Relaxed structures: I41/a SrMoO4(101) on R-3m AgScO2(0001)

2 cells of SrMoO4(101) on 8 of AgScO2(0001), with [010] along [1-100]; the film is strained by +2.8% and −2.0% in the plane and −0.3% along its normal. The learned potential PET-MAD placed the film on the substrate, for up to three pairs of terminations. DFT then relaxed up to 6 Å on each side of the interface, with the rest of the substrate held and the rest of the film rigid, and the same atoms of each slab alone.

The interface (24 Ag, 16 Mo, 112 O, 24 Sc and 16 Sr atoms), relaxed in r2SCAN+rVV10:
192
Lattice="-4.7991 -2.7708 0 6.3988 -11.083 0 0 0 50.4" pbc="T T F"
Ag 1.699 -11.942 6.843
Ag 0.099 -9.171 6.843
Ag -1.501 -6.401 6.843
Ag -3.1 -3.63 6.843
O 1.614 -13.84 8.236
O 0.014 -11.069 8.236
O -1.586 -8.298 8.236
O -3.185 -5.528 8.236
O 3.186 -11.084 8.317
O 1.587 -8.313 8.317
O -0.013 -5.542 8.317
O -1.613 -2.772 8.317
Sc 4.78 -10.164 9.249
Sc 3.18 -7.393 9.249
Sc 1.581 -4.622 9.249
Sc -0.019 -1.852 9.249
Sc 3.217 -12.913 9.373
Sc 1.617 -10.142 9.373
Sc 0.018 -7.371 9.373
Sc -1.582 -4.601 9.373
O 1.572 -12.018 10.338
O 4.823 -11.989 10.328
O -0.027 -9.247 10.338
O 3.223 -9.218 10.328
O -1.627 -6.477 10.338
O 1.623 -6.447 10.328
O -3.227 -3.706 10.338
O 0.023 -3.676 10.328
Ag 1.6 -12.007 12.39
Ag 0 -9.236 12.39
Ag 3.199 -9.236 12.39
Ag -1.6 -6.465 12.39
Ag 1.6 -6.465 12.39
Ag -3.199 -3.694 12.39
Ag 0 -3.694 12.39
Ag -1.6 -0.924 12.39
O 1.6 -12.007 14.457
O 0 -9.236 14.457
O 3.199 -9.236 14.457
O -1.6 -6.465 14.457
O 1.6 -6.465 14.457
O -3.199 -3.694 14.457
O 0 -3.694 14.457
O -1.6 -0.924 14.457
Sc 3.199 -11.083 15.486
Sc 1.6 -8.312 15.486
Sc 4.799 -8.312 15.486
Sc 0 -5.542 15.486
Sc 3.199 -5.542 15.486
Sc -1.6 -2.771 15.486
Sc 1.6 -2.771 15.486
Sc 0 0 15.486
O 1.6 -10.159 16.514
O 4.799 -10.159 16.514
O 0 -7.389 16.514
O 3.199 -7.389 16.514
O -1.6 -4.618 16.514
O 1.6 -4.618 16.514
O -3.199 -1.847 16.514
O 0 -1.847 16.514
Ag 1.6 -10.159 18.581
Ag 4.799 -10.159 18.581
Ag 0 -7.389 18.581
Ag 3.199 -7.389 18.581
Ag -1.6 -4.618 18.581
Ag 1.6 -4.618 18.581
Ag -3.199 -1.847 18.581
Ag 0 -1.847 18.581
O 4.8 -10.176 20.627
O -0.004 -7.389 20.643
O 3.208 -7.358 20.633
O 3.194 -12.925 20.657
O 1.582 -10.163 20.653
O -1.606 -4.604 20.654
O 1.56 -4.6 20.652
O 0.003 -1.841 20.671
Sc 1.594 -12.037 21.621
Sc 3.207 -9.213 21.571
Sc -1.611 -6.45 21.628
Sc 1.577 -6.454 21.636
Sc -0.015 -9.221 21.716
Sc -3.216 -3.705 21.733
Sc -0.027 -3.668 21.734
Sc -1.583 -0.934 21.705
O 4.767 -8.378 22.72
O 1.621 -8.292 22.666
O 3.193 -5.537 22.677
O -1.63 -2.766 22.681
O 3.255 -11.019 22.787
O 6.34 -11.011 22.752
O -3.149 -5.561 22.767
O -0.032 -5.536 22.787
Ag 1.724 -10.235 24.105
Ag 1.605 -4.633 24.201
Ag 2.767 -7.266 24.415
Ag -2.924 -2.426 24.442
Sr 4.761 -10.047 24.806
Sr -1.053 -5.557 25.178
O -0.553 -3.115 25.36
O 0.021 -10.035 25.472
O 0.686 -7.237 25.805
O 0.067 -0.348 25.803
O 3.61 -11.976 26.13
O 2.718 -5.097 26.117
Mo 0.122 -1.971 26.511
Mo 0.812 -8.833 26.553
O 2.547 -9.184 26.71
O -2.941 -5.094 26.735
O 1.049 -11.695 27.376
O 0.196 -4.779 27.422
Mo 2.742 -12.086 27.684
Mo 1.898 -5.177 27.706
O -0.024 -8.934 28.111
O -0.755 -2.06 28.054
O 1.936 -6.801 28.418
O -3.621 -2.617 28.428
O 3.553 -10.961 28.798
O -2.059 -6.838 28.803
Sr 3.825 -8.441 28.887
Sr -1.788 -4.27 28.933
Sr -0.705 -0.568 30.125
Sr 0.093 -7.5 30.17
O 1.137 -11.874 30.253
O 0.342 -4.952 30.254
O 1.941 -9.143 30.606
O 1.141 -2.216 30.606
O 3.884 -6.993 31.012
O -1.715 -2.836 31.012
Mo 1.982 -10.755 31.347
Mo 1.182 -3.828 31.347
O 3.687 -11.151 31.641
O -1.912 -6.995 31.641
O 1.348 -6.636 32.284
O -4.25 -2.48 32.284
Mo 3.052 -7.04 32.579
Mo -2.547 -2.884 32.579
O 1.147 -10.804 32.914
O 0.347 -3.877 32.914
O 3.088 -8.651 33.322
O -2.51 -4.495 33.322
O -0.922 -8.686 33.683
O -1.722 -1.759 33.683
Sr 4.927 -10.3 33.798
Sr -0.672 -6.143 33.798
Sr 1.199 -9.384 35.021
Sr 0.4 -2.457 35.021
O 1.455 -6.842 35.131
O -4.144 -2.686 35.131
O 3.032 -11.033 35.499
O 2.232 -4.106 35.499
O 4.975 -8.882 35.905
O -0.624 -4.726 35.905
Mo 3.073 -12.644 36.241
Mo 2.273 -5.717 36.241
O -0.821 -8.885 36.534
O -1.621 -1.958 36.534
O 2.439 -8.526 37.177
O -3.16 -4.37 37.177
Mo 4.143 -8.93 37.472
Mo -1.456 -4.774 37.472
O 2.238 -12.694 37.807
O 1.438 -5.767 37.807
O 4.179 -10.541 38.216
O -1.419 -6.385 38.216
O 0.169 -10.576 38.577
O -0.631 -3.649 38.577
Sr 0.419 -8.033 38.691
Sr -0.381 -1.106 38.691
Sr 2.325 -11.291 39.891
Sr 1.525 -4.364 39.891
O 2.509 -8.74 40.041
O -3.09 -4.584 40.041
O 3.368 -5.981 40.377
O -2.231 -1.825 40.377
O 6.151 -10.705 40.896
O 0.552 -6.548 40.896
Mo 3.384 -7.602 41.099
Mo -2.215 -3.445 41.099
O 0.31 -10.767 41.345
O -0.49 -3.84 41.345
O 3.502 -10.53 42.119
O -2.097 -6.373 42.119
Mo 5.251 -10.764 42.439
Mo -0.348 -6.608 42.439
O 2.648 -7.698 42.683
O -2.951 -3.542 42.683
O -0.184 -8.176 43.208
O -0.983 -1.249 43.208
Sr 1.484 -9.895 43.285
Sr 0.684 -2.969 43.285
O 0.98 -12.317 43.594
O 0.18 -5.39 43.594

The strained slab of I41/a SrMoO4(101) alone (16 Mo, 64 O and 16 Sr atoms), relaxed in r2SCAN+rVV10:
96
Lattice="-4.7991 -2.7708 0 6.3988 -11.083 0 0 0 32" pbc="T T F"
O 0.311 -10.146 6.816
O -0.488 -3.219 6.816
Sr 4.611 -9.796 7.118
Sr -0.988 -5.64 7.118
O 0.674 -7.364 7.21
O -0.126 -0.438 7.209
O 3.439 -11.999 7.726
O 2.639 -5.072 7.726
Mo 0.844 -8.934 7.977
Mo 0.044 -2.007 7.976
O 2.593 -9.165 8.293
O -3.005 -5.009 8.293
O 0.979 -11.699 9.067
O 0.18 -4.772 9.067
Mo 2.707 -12.088 9.31
Mo 1.908 -5.161 9.309
O -0.056 -8.991 9.519
O -0.856 -2.064 9.519
O 1.93 -6.784 10.027
O -3.669 -2.628 10.027
O 3.582 -10.947 10.366
O -2.017 -6.791 10.366
Sr 3.773 -8.4 10.532
Sr -1.826 -4.244 10.532
Sr 0.073 -7.507 11.694
Sr -0.727 -0.58 11.693
O 1.132 -11.874 11.852
O 0.333 -4.947 11.852
O 1.922 -9.136 12.202
O 1.123 -2.209 12.202
O 3.865 -6.986 12.608
O -1.734 -2.83 12.608
Mo 1.964 -10.748 12.943
Mo 1.164 -3.821 12.943
O 3.668 -11.145 13.237
O -1.931 -6.988 13.237
O 1.33 -6.63 13.88
O -4.269 -2.473 13.88
Mo 3.033 -7.033 14.175
Mo -2.566 -2.877 14.175
O 1.129 -10.797 14.51
O 0.329 -3.871 14.51
O 3.07 -8.644 14.918
O -2.529 -4.488 14.918
O -0.941 -8.679 15.279
O -1.741 -1.752 15.279
Sr 4.908 -10.293 15.394
Sr -0.691 -6.136 15.394
Sr 1.181 -9.377 16.617
Sr 0.381 -2.45 16.617
O 1.436 -6.835 16.727
O -4.163 -2.679 16.727
O 3.013 -11.026 17.095
O 2.214 -4.099 17.095
O 4.956 -8.875 17.502
O -0.643 -4.719 17.502
Mo 3.055 -12.637 17.837
Mo 2.255 -5.71 17.837
O -0.839 -8.878 18.131
O -1.639 -1.951 18.131
O 2.421 -8.519 18.773
O -3.178 -4.363 18.773
Mo 4.124 -8.923 19.069
Mo -1.475 -4.767 19.069
O 2.219 -12.687 19.403
O 1.42 -5.76 19.403
O 4.161 -10.534 19.812
O -1.438 -6.378 19.812
O 0.15 -10.569 20.173
O -0.65 -3.642 20.173
Sr 0.4 -8.026 20.288
Sr -0.4 -1.099 20.288
Sr 2.306 -11.284 21.487
Sr 1.507 -4.358 21.487
O 2.49 -8.733 21.637
O -3.109 -4.577 21.637
O 3.349 -5.975 21.973
O -2.25 -1.818 21.973
O 6.132 -10.698 22.492
O 0.533 -6.542 22.492
Mo 3.366 -7.595 22.695
Mo -2.233 -3.438 22.695
O 0.291 -10.76 22.941
O -0.509 -3.834 22.941
O 3.484 -10.523 23.715
O -2.115 -6.367 23.715
Mo 5.232 -10.757 24.035
Mo -0.367 -6.601 24.035
O 2.63 -7.691 24.279
O -2.969 -3.535 24.279
O -0.202 -8.169 24.804
O -1.002 -1.242 24.804
Sr 1.465 -9.889 24.882
Sr 0.665 -2.962 24.882
O 0.961 -12.31 25.19
O 0.161 -5.383 25.19
